Relaxed structures from a DFT study of Co(CH3CH(CH3)NCHCNCH(CH3)CH3) adsorbed on Co/Si-terminated CoSi(100)

They can include metastable forms and reference structures, such as a clean host or a free molecule. Learned potentials proposed many of the starting structures, and made any amorphous part.

A slab (C8Co65H15N2Si64), relaxed in rev-vdW-DF2 with the first 64 atoms held:
154
Lattice="12.4992 0 0 0 12.4992 0 0 0 25" pbc="T T F"
Co 0 2.219 6
Co 6.25 2.219 6
Co 3.125 5.344 6
Co 9.374 5.344 6
Co 0 8.469 6
Co 6.25 8.469 6
Co 3.125 11.594 6
Co 9.374 11.594 6
Si 0.983 0 6.055
Si 7.232 0 6.055
Si 4.107 3.125 6.055
Si 10.357 3.125 6.055
Si 0.983 6.25 6.055
Si 7.232 6.25 6.055
Si 4.107 9.374 6.055
Si 10.357 9.374 6.055
Si 4.687 0.58 6.874
Si 10.937 0.58 6.874
Co 2.468 1.562 6.929
Co 8.718 1.562 6.929
Si 1.562 3.704 6.874
Si 7.812 3.704 6.874
Co 5.593 4.687 6.929
Co 11.842 4.687 6.929
Si 4.687 6.829 6.874
Si 10.937 6.829 6.874
Co 2.468 7.812 6.929
Co 8.718 7.812 6.929
Si 1.562 9.954 6.874
Si 7.812 9.954 6.874
Co 5.593 10.937 6.929
Co 11.842 10.937 6.929
Co 4.687 2.468 8.21
Co 10.937 2.468 8.21
Co 1.562 5.593 8.21
Co 7.812 5.593 8.21
Co 4.687 8.718 8.21
Co 10.937 8.718 8.21
Co 1.562 11.842 8.21
Co 7.812 11.842 8.21
Si 0.58 1.562 8.264
Si 6.829 1.562 8.264
Si 3.704 4.687 8.264
Si 9.954 4.687 8.264
Si 0.58 7.812 8.264
Si 6.829 7.812 8.264
Si 3.704 10.937 8.264
Si 9.954 10.937 8.264
Co 5.344 0 9.139
Co 11.594 0 9.139
Si 3.125 0.983 9.084
Si 9.374 0.983 9.084
Co 2.219 3.125 9.139
Co 8.469 3.125 9.139
Si 0 4.107 9.084
Si 6.25 4.107 9.084
Co 5.344 6.25 9.139
Co 11.594 6.25 9.139
Si 3.125 7.232 9.084
Si 9.374 7.232 9.084
Co 2.219 9.374 9.139
Co 8.469 9.374 9.139
Si 0 10.357 9.084
Si 6.25 10.357 9.084
Co 0.007 2.225 10.425
Co 6.261 2.218 10.426
Co 3.156 5.332 10.414
Co 9.393 5.348 10.42
Co 0.016 8.464 10.422
Co 6.265 8.464 10.426
Co 3.123 11.587 10.43
Co 9.386 11.594 10.428
Si 7.23 0.005 10.491
Si 4.109 3.12 10.494
Si 10.359 3.137 10.507
Si 0.998 6.222 10.456
Si 7.241 6.246 10.497
Si 4.109 9.375 10.484
Si 10.358 9.382 10.491
Si 0.975 12.494 10.501
Si 4.681 0.57 11.302
Si 10.94 0.581 11.303
Co 2.475 1.533 11.311
Co 8.73 1.545 11.31
Si 1.563 3.68 11.306
Si 7.827 3.7 11.302
Co 5.624 4.66 11.311
Si 4.706 6.814 11.3
Si 10.937 6.808 11.315
Co 2.509 7.776 11.286
Co 8.719 7.794 11.332
Si 1.558 9.938 11.337
Si 7.814 9.959 11.299
Co 5.593 10.919 11.299
Co 11.856 10.917 11.33
Co 11.848 4.696 11.35
Co 4.731 2.485 12.614
Co 10.987 2.501 12.626
Co 1.627 5.587 12.566
Co 7.886 5.612 12.621
Si 0.628 7.725 12.622
Co 4.726 8.737 12.601
Co 10.912 8.675 12.583
Co 1.581 11.858 12.626
Co 7.846 11.886 12.609
Si 3.746 4.666 12.837
Si 6.847 7.802 12.827
Si 3.698 10.899 12.842
Si 9.976 10.921 12.838
Si 6.855 1.549 12.86
Si 0.606 1.557 12.871
Si 10.026 4.697 12.909
Co 2.215 3.08 13.412
Co 8.47 3.087 13.403
Co 5.348 6.193 13.411
Co 8.424 9.358 13.406
Si 6.315 10.337 13.439
Co 5.311 12.447 13.407
Co 11.561 12.479 13.411
Si 3.199 0.941 13.473
Si 9.46 0.961 13.467
Si 0.098 4.098 13.527
Si 6.357 4.068 13.467
Si 3.235 7.171 13.461
Co 2.21 9.278 13.454
Co 11.649 6.219 13.566
Si 9.376 7.192 13.583
Si 0.037 10.377 13.588
Co 0.016 8.387 14.581
C 11.076 6.896 15.296
N 9.699 7.033 15.355
H 8.294 9.439 15.42
H 6.962 7.265 15.684
H 2.947 9.09 15.909
N 0.665 7.651 16.138
H 9.917 9.6 16.188
C 8.914 9.167 16.317
H 3.127 6.552 16.433
C 11.896 7.316 16.4
C 8.959 7.645 16.47
C 7.564 7.036 16.578
H 7.621 5.942 16.674
H 1.756 10.075 16.798
C 2.417 9.201 16.874
C 1.629 7.935 17.192
H 8.417 9.652 17.172
C 2.546 6.716 17.355
H 9.502 7.404 17.399
H 11.48 7.526 17.402
H 7.038 7.444 17.454
H 1.962 5.808 17.557
H 3.171 9.388 17.654
H 1.068 8.085 18.139
H 3.249 6.878 18.186

A slab (C8Co65H15N2Si64, net moment 0.6 μB), relaxed in rev-vdW-DF2 with the first 64 atoms held:
154
Lattice="12.4992 0 0 0 12.4992 0 0 0 25" pbc="T T F"
Co 0 2.219 6
Co 6.25 2.219 6
Co 3.125 5.344 6
Co 9.374 5.344 6
Co 0 8.469 6
Co 6.25 8.469 6
Co 3.125 11.594 6
Co 9.374 11.594 6
Si 0.983 0 6.055
Si 7.232 0 6.055
Si 4.107 3.125 6.055
Si 10.357 3.125 6.055
Si 0.983 6.25 6.055
Si 7.232 6.25 6.055
Si 4.107 9.374 6.055
Si 10.357 9.374 6.055
Si 4.687 0.58 6.874
Si 10.937 0.58 6.874
Co 2.468 1.562 6.929
Co 8.718 1.562 6.929
Si 1.562 3.704 6.874
Si 7.812 3.704 6.874
Co 5.593 4.687 6.929
Co 11.842 4.687 6.929
Si 4.687 6.829 6.874
Si 10.937 6.829 6.874
Co 2.468 7.812 6.929
Co 8.718 7.812 6.929
Si 1.562 9.954 6.874
Si 7.812 9.954 6.874
Co 5.593 10.937 6.929
Co 11.842 10.937 6.929
Co 4.687 2.468 8.21
Co 10.937 2.468 8.21
Co 1.562 5.593 8.21
Co 7.812 5.593 8.21
Co 4.687 8.718 8.21
Co 10.937 8.718 8.21
Co 1.562 11.842 8.21
Co 7.812 11.842 8.21
Si 0.58 1.562 8.264
Si 6.829 1.562 8.264
Si 3.704 4.687 8.264
Si 9.954 4.687 8.264
Si 0.58 7.812 8.264
Si 6.829 7.812 8.264
Si 3.704 10.937 8.264
Si 9.954 10.937 8.264
Co 5.344 0 9.139
Co 11.594 0 9.139
Si 3.125 0.983 9.084
Si 9.374 0.983 9.084
Co 2.219 3.125 9.139
Co 8.469 3.125 9.139
Si 0 4.107 9.084
Si 6.25 4.107 9.084
Co 5.344 6.25 9.139
Co 11.594 6.25 9.139
Si 3.125 7.232 9.084
Si 9.374 7.232 9.084
Co 2.219 9.374 9.139
Co 8.469 9.374 9.139
Si 0 10.357 9.084
Si 6.25 10.357 9.084
Co 0.007 2.226 10.425
Co 6.261 2.218 10.426
Co 3.156 5.332 10.414
Co 9.393 5.348 10.42
Co 0.016 8.464 10.422
Co 6.265 8.464 10.426
Co 3.123 11.587 10.43
Co 9.386 11.594 10.428
Si 7.23 0.005 10.491
Si 4.109 3.12 10.494
Si 10.359 3.137 10.507
Si 0.998 6.222 10.456
Si 7.241 6.246 10.498
Si 4.109 9.375 10.484
Si 10.357 9.382 10.491
Si 0.975 12.494 10.501
Si 4.681 0.571 11.303
Si 10.94 0.582 11.303
Co 2.475 1.533 11.311
Co 8.729 1.545 11.31
Si 1.563 3.68 11.306
Si 7.827 3.7 11.302
Co 5.624 4.66 11.311
Si 4.706 6.814 11.3
Si 10.936 6.808 11.315
Co 2.509 7.776 11.286
Co 8.719 7.794 11.333
Si 1.558 9.939 11.336
Si 7.814 9.959 11.299
Co 5.593 10.919 11.299
Co 11.856 10.918 11.33
Co 11.848 4.696 11.35
Co 4.731 2.485 12.614
Co 10.987 2.502 12.626
Co 1.628 5.587 12.566
Co 7.886 5.612 12.622
Si 0.628 7.725 12.621
Co 4.725 8.737 12.602
Co 10.912 8.676 12.583
Co 1.581 11.858 12.626
Co 7.846 11.886 12.609
Si 3.747 4.666 12.837
Si 6.848 7.802 12.828
Si 3.699 10.899 12.842
Si 9.976 10.922 12.838
Si 6.855 1.549 12.859
Si 0.607 1.558 12.87
Si 10.026 4.697 12.909
Co 2.215 3.08 13.412
Co 8.47 3.087 13.404
Co 5.348 6.193 13.411
Co 8.424 9.357 13.407
Si 6.315 10.337 13.439
Co 5.311 12.448 13.407
Co 11.561 12.481 13.41
Si 3.199 0.941 13.473
Si 9.46 0.961 13.467
Si 0.099 4.099 13.527
Si 6.357 4.069 13.467
Si 3.235 7.17 13.461
Co 2.209 9.278 13.454
Co 11.65 6.219 13.566
Si 9.378 7.192 13.584
Si 0.036 10.38 13.585
Co 0.015 8.39 14.58
C 11.08 6.898 15.296
N 9.703 7.035 15.356
H 8.293 9.439 15.421
H 6.966 7.261 15.684
H 2.926 9.134 15.908
N 0.671 7.656 16.138
H 9.916 9.604 16.19
C 8.914 9.169 16.317
H 3.155 6.606 16.447
C 11.9 7.327 16.398
C 8.963 7.647 16.47
C 7.568 7.034 16.579
H 7.628 5.941 16.675
H 1.717 10.103 16.791
C 2.393 9.241 16.872
C 1.627 7.962 17.194
H 8.414 9.652 17.172
C 2.567 6.762 17.365
H 9.505 7.406 17.4
H 11.481 7.549 17.396
H 7.041 7.442 17.454
H 1.999 5.843 17.568
H 3.143 9.444 17.651
H 1.06 8.107 18.138
H 3.262 6.94 18.199

A slab (C8Co65H15N2Si64, net moment 0.8 μB), relaxed in rev-vdW-DF2 with the first 64 atoms held:
154
Lattice="12.4992 0 0 0 12.4992 0 0 0 25" pbc="T T F"
Co 0 2.219 6
Co 6.25 2.219 6
Co 3.125 5.344 6
Co 9.374 5.344 6
Co 0 8.469 6
Co 6.25 8.469 6
Co 3.125 11.594 6
Co 9.374 11.594 6
Si 0.983 0 6.055
Si 7.232 0 6.055
Si 4.107 3.125 6.055
Si 10.357 3.125 6.055
Si 0.983 6.25 6.055
Si 7.232 6.25 6.055
Si 4.107 9.374 6.055
Si 10.357 9.374 6.055
Si 4.687 0.58 6.874
Si 10.937 0.58 6.874
Co 2.468 1.562 6.929
Co 8.718 1.562 6.929
Si 1.562 3.704 6.874
Si 7.812 3.704 6.874
Co 5.593 4.687 6.929
Co 11.842 4.687 6.929
Si 4.687 6.829 6.874
Si 10.937 6.829 6.874
Co 2.468 7.812 6.929
Co 8.718 7.812 6.929
Si 1.562 9.954 6.874
Si 7.812 9.954 6.874
Co 5.593 10.937 6.929
Co 11.842 10.937 6.929
Co 4.687 2.468 8.21
Co 10.937 2.468 8.21
Co 1.562 5.593 8.21
Co 7.812 5.593 8.21
Co 4.687 8.718 8.21
Co 10.937 8.718 8.21
Co 1.562 11.842 8.21
Co 7.812 11.842 8.21
Si 0.58 1.562 8.264
Si 6.829 1.562 8.264
Si 3.704 4.687 8.264
Si 9.954 4.687 8.264
Si 0.58 7.812 8.264
Si 6.829 7.812 8.264
Si 3.704 10.937 8.264
Si 9.954 10.937 8.264
Co 5.344 0 9.139
Co 11.594 0 9.139
Si 3.125 0.983 9.084
Si 9.374 0.983 9.084
Co 2.219 3.125 9.139
Co 8.469 3.125 9.139
Si 0 4.107 9.084
Si 6.25 4.107 9.084
Co 5.344 6.25 9.139
Co 11.594 6.25 9.139
Si 3.125 7.232 9.084
Si 9.374 7.232 9.084
Co 2.219 9.374 9.139
Co 8.469 9.374 9.139
Si 0 10.357 9.084
Si 6.25 10.357 9.084
Co 0.009 2.223 10.426
Co 6.262 2.215 10.426
Co 3.16 5.344 10.402
Co 9.391 5.35 10.42
Co 0.017 8.468 10.427
Co 6.259 8.465 10.428
Co 3.131 11.585 10.43
Co 9.386 11.595 10.427
Si 7.232 0.002 10.493
Si 4.112 3.12 10.49
Si 10.364 3.137 10.506
Si 0.991 6.259 10.461
Si 7.238 6.25 10.493
Si 4.104 9.367 10.497
Si 10.358 9.378 10.481
Si 0.981 12.496 10.496
Si 4.687 0.57 11.303
Si 10.942 0.584 11.307
Co 2.482 1.533 11.312
Co 8.735 1.54 11.311
Si 1.563 3.667 11.303
Si 7.83 3.695 11.298
Co 5.629 4.659 11.303
Si 4.694 6.817 11.307
Si 10.949 6.808 11.322
Co 2.489 7.783 11.33
Co 8.722 7.794 11.324
Si 1.572 9.943 11.321
Si 7.815 9.957 11.299
Co 5.598 10.915 11.303
Co 11.852 10.922 11.305
Co 11.85 4.692 11.355
Co 1.654 5.573 12.509
Co 4.734 2.488 12.613
Co 10.998 2.504 12.63
Co 7.877 5.609 12.608
Co 4.724 8.736 12.623
Co 10.942 8.714 12.577
Co 1.59 11.863 12.619
Co 7.855 11.879 12.614
Si 3.757 4.671 12.81
Si 0.562 7.836 12.807
Si 6.851 7.804 12.828
Si 3.705 10.901 12.844
Si 9.986 10.922 12.849
Si 6.861 1.546 12.852
Si 0.617 1.563 12.868
Si 10.007 4.693 12.87
Co 2.223 3.087 13.431
Co 8.474 3.081 13.403
Co 5.372 6.183 13.403
Co 8.446 9.349 13.404
Si 6.323 10.331 13.441
Co 5.318 12.448 13.408
Co 11.582 12.464 13.411
Si 3.209 0.947 13.477
Si 9.477 0.96 13.471
Si 0.138 4.135 13.549
Si 6.362 4.06 13.46
Si 3.29 7.176 13.549
Co 2.177 9.307 13.469
Si 0.043 10.323 13.474
Co 11.609 6.208 13.57
Si 9.386 7.183 13.552
Co 1.394 6.655 14.582
C 11.013 6.802 15.283
N 9.682 7.038 15.353
H 8.298 9.429 15.411
H 6.953 7.248 15.695
H 2.587 9.171 16.09
N 0.688 7.214 16.2
H 9.904 9.592 16.212
C 8.901 9.157 16.319
C 11.877 7.179 16.366
C 8.949 7.638 16.48
C 7.556 7.018 16.588
H 7.62 5.925 16.679
H 3.349 6.771 16.684
H 1.098 9.822 16.825
C 1.958 9.16 16.999
H 8.382 9.637 17.163
H 11.474 7.518 17.331
C 1.506 7.733 17.314
H 9.5 7.395 17.404
H 7.032 7.42 17.468
C 2.69 6.801 17.567
H 2.351 5.777 17.78
H 2.552 9.561 17.834
H 0.866 7.757 18.216
H 3.276 7.163 18.424

A slab (C8Co65H15N2Si64, net moment 0.8 μB), relaxed in rev-vdW-DF2 with the first 64 atoms held:
154
Lattice="12.4992 0 0 0 12.4992 0 0 0 25" pbc="T T F"
Co 0 2.219 6
Co 6.25 2.219 6
Co 3.125 5.344 6
Co 9.374 5.344 6
Co 0 8.469 6
Co 6.25 8.469 6
Co 3.125 11.594 6
Co 9.374 11.594 6
Si 0.983 0 6.055
Si 7.232 0 6.055
Si 4.107 3.125 6.055
Si 10.357 3.125 6.055
Si 0.983 6.25 6.055
Si 7.232 6.25 6.055
Si 4.107 9.374 6.055
Si 10.357 9.374 6.055
Si 4.687 0.58 6.874
Si 10.937 0.58 6.874
Co 2.468 1.562 6.929
Co 8.718 1.562 6.929
Si 1.562 3.704 6.874
Si 7.812 3.704 6.874
Co 5.593 4.687 6.929
Co 11.842 4.687 6.929
Si 4.687 6.829 6.874
Si 10.937 6.829 6.874
Co 2.468 7.812 6.929
Co 8.718 7.812 6.929
Si 1.562 9.954 6.874
Si 7.812 9.954 6.874
Co 5.593 10.937 6.929
Co 11.842 10.937 6.929
Co 4.687 2.468 8.21
Co 10.937 2.468 8.21
Co 1.562 5.593 8.21
Co 7.812 5.593 8.21
Co 4.687 8.718 8.21
Co 10.937 8.718 8.21
Co 1.562 11.842 8.21
Co 7.812 11.842 8.21
Si 0.58 1.562 8.264
Si 6.829 1.562 8.264
Si 3.704 4.687 8.264
Si 9.954 4.687 8.264
Si 0.58 7.812 8.264
Si 6.829 7.812 8.264
Si 3.704 10.937 8.264
Si 9.954 10.937 8.264
Co 5.344 0 9.139
Co 11.594 0 9.139
Si 3.125 0.983 9.084
Si 9.374 0.983 9.084
Co 2.219 3.125 9.139
Co 8.469 3.125 9.139
Si 0 4.107 9.084
Si 6.25 4.107 9.084
Co 5.344 6.25 9.139
Co 11.594 6.25 9.139
Si 3.125 7.232 9.084
Si 9.374 7.232 9.084
Co 2.219 9.374 9.139
Co 8.469 9.374 9.139
Si 0 10.357 9.084
Si 6.25 10.357 9.084
Co 0.009 2.224 10.426
Co 6.262 2.215 10.426
Co 3.16 5.344 10.403
Co 9.391 5.351 10.421
Co 0.017 8.468 10.427
Co 6.259 8.465 10.427
Co 3.131 11.585 10.43
Co 9.386 11.595 10.427
Si 7.231 0.003 10.494
Si 4.112 3.121 10.491
Si 10.364 3.138 10.507
Si 0.991 6.258 10.463
Si 7.238 6.25 10.493
Si 4.104 9.367 10.497
Si 10.357 9.379 10.48
Si 0.981 12.497 10.495
Si 4.686 0.57 11.303
Si 10.941 0.585 11.307
Co 2.482 1.533 11.312
Co 8.735 1.541 11.312
Si 1.563 3.669 11.304
Si 7.83 3.696 11.298
Co 5.63 4.659 11.303
Si 4.695 6.817 11.306
Si 10.948 6.809 11.322
Co 2.49 7.784 11.33
Co 8.722 7.795 11.325
Si 1.572 9.944 11.321
Si 7.815 9.957 11.299
Co 5.598 10.915 11.303
Co 11.852 10.924 11.303
Co 11.85 4.694 11.356
Co 1.654 5.574 12.513
Co 4.734 2.488 12.613
Co 10.998 2.505 12.63
Co 7.878 5.61 12.609
Co 4.724 8.736 12.623
Co 10.941 8.716 12.575
Co 1.589 11.863 12.618
Co 7.854 11.88 12.614
Si 3.757 4.671 12.81
Si 0.56 7.84 12.797
Si 6.851 7.805 12.829
Si 3.704 10.901 12.844
Si 9.986 10.924 12.848
Si 6.861 1.546 12.853
Si 0.617 1.564 12.868
Si 10.009 4.694 12.873
Co 2.223 3.087 13.431
Co 8.475 3.082 13.403
Co 5.373 6.183 13.402
Co 8.446 9.349 13.405
Si 6.323 10.332 13.441
Co 5.318 12.448 13.409
Co 11.581 12.465 13.411
Si 3.208 0.947 13.476
Si 9.476 0.96 13.472
Si 0.137 4.136 13.55
Si 6.363 4.059 13.46
Si 3.293 7.175 13.547
Co 2.175 9.306 13.471
Si 0.039 10.325 13.471
Co 11.612 6.214 13.571
Si 9.387 7.183 13.552
Co 1.394 6.684 14.579
C 11.021 6.829 15.28
N 9.686 7.047 15.355
H 8.291 9.435 15.405
H 6.958 7.25 15.697
H 2.532 9.301 15.977
N 0.694 7.294 16.179
H 9.9 9.608 16.198
C 11.884 7.251 16.347
C 8.899 9.169 16.311
C 8.953 7.651 16.479
C 7.563 7.028 16.591
H 7.631 5.935 16.688
H 3.377 6.954 16.665
H 1.036 9.94 16.712
C 1.915 9.305 16.896
H 8.381 9.652 17.155
H 11.477 7.624 17.299
C 1.505 7.879 17.266
H 9.507 7.414 17.403
C 2.717 6.993 17.547
H 7.038 7.432 17.469
H 2.512 9.75 17.705
H 2.411 5.967 17.795
H 0.869 7.92 18.171
H 3.292 7.402 18.391

A slab (C8Co65H15N2Si64, net moment 0.2 μB), relaxed in rev-vdW-DF2 with the first 64 atoms held:
154
Lattice="12.4992 0 0 0 12.4992 0 0 0 25" pbc="T T F"
Co 0 2.219 6
Co 6.25 2.219 6
Co 3.125 5.344 6
Co 9.374 5.344 6
Co 0 8.469 6
Co 6.25 8.469 6
Co 3.125 11.594 6
Co 9.374 11.594 6
Si 0.983 0 6.055
Si 7.232 0 6.055
Si 4.107 3.125 6.055
Si 10.357 3.125 6.055
Si 0.983 6.25 6.055
Si 7.232 6.25 6.055
Si 4.107 9.374 6.055
Si 10.357 9.374 6.055
Si 4.687 0.58 6.874
Si 10.937 0.58 6.874
Co 2.468 1.562 6.929
Co 8.718 1.562 6.929
Si 1.562 3.704 6.874
Si 7.812 3.704 6.874
Co 5.593 4.687 6.929
Co 11.842 4.687 6.929
Si 4.687 6.829 6.874
Si 10.937 6.829 6.874
Co 2.468 7.812 6.929
Co 8.718 7.812 6.929
Si 1.562 9.954 6.874
Si 7.812 9.954 6.874
Co 5.593 10.937 6.929
Co 11.842 10.937 6.929
Co 4.687 2.468 8.21
Co 10.937 2.468 8.21
Co 1.562 5.593 8.21
Co 7.812 5.593 8.21
Co 4.687 8.718 8.21
Co 10.937 8.718 8.21
Co 1.562 11.842 8.21
Co 7.812 11.842 8.21
Si 0.58 1.562 8.264
Si 6.829 1.562 8.264
Si 3.704 4.687 8.264
Si 9.954 4.687 8.264
Si 0.58 7.812 8.264
Si 6.829 7.812 8.264
Si 3.704 10.937 8.264
Si 9.954 10.937 8.264
Co 5.344 0 9.139
Co 11.594 0 9.139
Si 3.125 0.983 9.084
Si 9.374 0.983 9.084
Co 2.219 3.125 9.139
Co 8.469 3.125 9.139
Si 0 4.107 9.084
Si 6.25 4.107 9.084
Co 5.344 6.25 9.139
Co 11.594 6.25 9.139
Si 3.125 7.232 9.084
Si 9.374 7.232 9.084
Co 2.219 9.374 9.139
Co 8.469 9.374 9.139
Si 0 10.357 9.084
Si 6.25 10.357 9.084
Co 0.007 2.209 10.421
Co 6.257 2.211 10.447
Co 3.13 5.346 10.405
Co 9.39 5.343 10.415
Co 0.008 8.477 10.426
Co 6.254 8.453 10.424
Co 3.146 11.605 10.437
Co 9.386 11.588 10.425
Si 0.996 0.013 10.505
Si 4.118 3.088 10.495
Si 10.36 3.127 10.489
Si 7.231 6.248 10.491
Si 0.975 6.276 10.475
Si 4.104 9.365 10.494
Si 10.353 9.38 10.496
Si 7.233 12.487 10.498
Si 4.717 0.584 11.31
Si 10.944 0.57 11.297
Co 8.743 1.522 11.303
Si 1.53 3.691 11.288
Si 7.847 3.688 11.279
Co 5.636 4.65 11.34
Co 11.841 4.683 11.305
Si 4.697 6.822 11.327
Si 10.932 6.833 11.298
Co 2.475 7.8 11.331
Co 8.72 7.782 11.316
Si 7.813 9.93 11.301
Si 1.564 9.966 11.3
Co 5.613 10.89 11.299
Co 11.861 10.923 11.309
Co 2.507 1.564 11.388
Si 3.706 4.713 12.539
Co 10.99 2.501 12.607
Co 1.535 5.592 12.571
Co 7.852 5.592 12.6
Co 4.715 8.709 12.623
Co 10.972 8.746 12.612
Co 7.869 11.842 12.614
Co 1.615 11.892 12.636
Co 4.742 2.516 12.745
Si 0.604 1.589 12.796
Si 0.603 7.828 12.844
Si 6.898 1.526 12.868
Si 9.988 4.695 12.863
Si 6.821 7.742 12.88
Si 3.76 10.895 12.854
Si 9.989 10.915 12.866
Co 8.516 3.061 13.37
Co 11.571 6.237 13.414
Co 8.444 9.304 13.407
Co 2.176 9.391 13.416
Co 5.381 12.422 13.377
Co 11.59 12.469 13.403
Si 3.261 0.791 13.51
Si 9.485 0.934 13.466
Co 2.144 3.247 13.504
Si 6.444 3.991 13.5
Si 0.022 4.127 13.508
Si 9.454 7.194 13.475
Si 0.073 10.349 13.471
Si 6.343 10.283 13.461
Co 5.265 6.171 13.57
Si 3.135 7.328 13.596
C 3.957 2.985 14.491
Co 3.087 5.314 14.521
N 2.986 2.039 14.877
N 5.658 4.687 14.991
C 4.403 4.074 15.354
H 7.434 5.541 15.595
H 1.286 0.14 15.907
H 0.432 1.705 15.851
C 6.524 5.18 16.106
H 5.678 7.184 16.151
C 2.56 1.859 16.29
C 1.222 1.138 16.366
H 4.249 3.981 16.437
H 7.319 3.184 16.465
H 3.752 0.078 16.638
H 2.438 2.872 16.715
C 5.893 6.356 16.845
H 4.635 1.595 16.938
C 3.658 1.1 17.04
C 6.922 4.036 17.04
H 4.95 6.071 17.337
H 0.931 1.014 17.419
H 6.074 3.686 17.649
H 6.583 6.72 17.619
H 7.708 4.38 17.729
H 3.409 1.028 18.108
